Relaxed crystal structures

Ti3RhCu (I4mm), relaxed in r2SCAN:
{"group": "I4mm", "cell": {"a": 2.998, "c": 16.68}, "sites": [["Ti", "2a", 0, 0, 0], ["Ti", "2a", 0, 0, 0.1961], ["Ti", "2a", 0, 0, 0.8045], ["Rh", "2a", 0, 0, 0.599], ["Cu", "2a", 0, 0, 0.3993]]}

Ca3LaCu (Cmcm), relaxed in r2SCAN:
{"group": "Cmcm", "cell": {"a": 3.873, "b": 13.005, "c": 13.847}, "sites": [["La", "4c", 0, 0.5551, 0.25], ["Ca", "8f", 0, 0.2822, 0.1184], ["Ca", "4a", 0, 0, 0], ["Cu", "4c", 0, 0.8925, 0.25]]}

SrCa3Cu (Cmcm), relaxed in r2SCAN:
{"group": "Cmcm", "cell": {"a": 4.018, "b": 13.3, "c": 13.938}, "sites": [["Ca", "4c", 0, 0.5474, 0.25], ["Ca", "8f", 0, 0.2763, 0.1222], ["Sr", "4a", 0, 0, 0], ["Cu", "4c", 0, 0.8819, 0.25]]}

SrCa3Cu (Cmcm), relaxed in r2SCAN:
{"group": "Cmcm", "cell": {"a": 4.17, "b": 43.324, "c": 4.194}, "sites": [["Ca", "4c", 0, 0.0349, 0.25], ["Ca", "4c", 0, 0.4103, 0.25], ["Ca", "4c", 0, 0.1477, 0.25], ["Sr", "4c", 0, 0.2865, 0.25], ["Cu", "4c", 0, 0.4848, 0.25]]}

Ca3LaCu (Cmcm), relaxed in r2SCAN:
{"group": "Cmcm", "cell": {"a": 4, "b": 43.593, "c": 4.147}, "sites": [["La", "4c", 0, 0.0381, 0.25], ["Ca", "4c", 0, 0.4008, 0.25], ["Ca", "4c", 0, 0.1594, 0.25], ["Ca", "4c", 0, 0.2802, 0.25], ["Cu", "4c", 0, 0.482, 0.25]]}

BaCa3Cu (Cmcm), relaxed in r2SCAN:
{"group": "Cmcm", "cell": {"a": 4.19, "b": 45.118, "c": 4.2}, "sites": [["Ca", "4c", 0, 0.0334, 0.25], ["Ca", "4c", 0, 0.4142, 0.25], ["Ca", "4c", 0, 0.1415, 0.25], ["Ba", "4c", 0, 0.2901, 0.25], ["Cu", "4c", 0, 0.4855, 0.25]]}

Sr3CaCu (R-3m), relaxed in r2SCAN:
{"group": "R-3m", "cell": {"a": 4.231, "c": 85.389}, "sites": [["Cu", "6c", 0, 0, 0.3332], ["Ca", "6c", 0, 0, 0.0213], ["Sr", "6c", 0, 0, 0.2714], ["Sr", "6c", 0, 0, 0.1038], ["Sr", "6c", 0, 0, 0.1876]]}

Ca3LaCu (R-3m), relaxed in r2SCAN:
{"group": "R-3m", "cell": {"a": 4.08, "c": 79.503}, "sites": [["Cu", "6c", 0, 0, 0.3334], ["La", "6c", 0, 0, 0.0248], ["Ca", "6c", 0, 0, 0.2666], ["Ca", "6c", 0, 0, 0.1066], ["Ca", "6c", 0, 0, 0.1866]]}

Ca3LuCu (Cmcm), relaxed in r2SCAN:
{"group": "Cmcm", "cell": {"a": 3.88, "b": 43.686, "c": 3.986}, "sites": [["Lu", "4c", 0, 0.0322, 0.25], ["Ca", "4c", 0, 0.4101, 0.25], ["Ca", "4c", 0, 0.1543, 0.25], ["Ca", "4c", 0, 0.2819, 0.25], ["Cu", "4c", 0, 0.4823, 0.25]]}
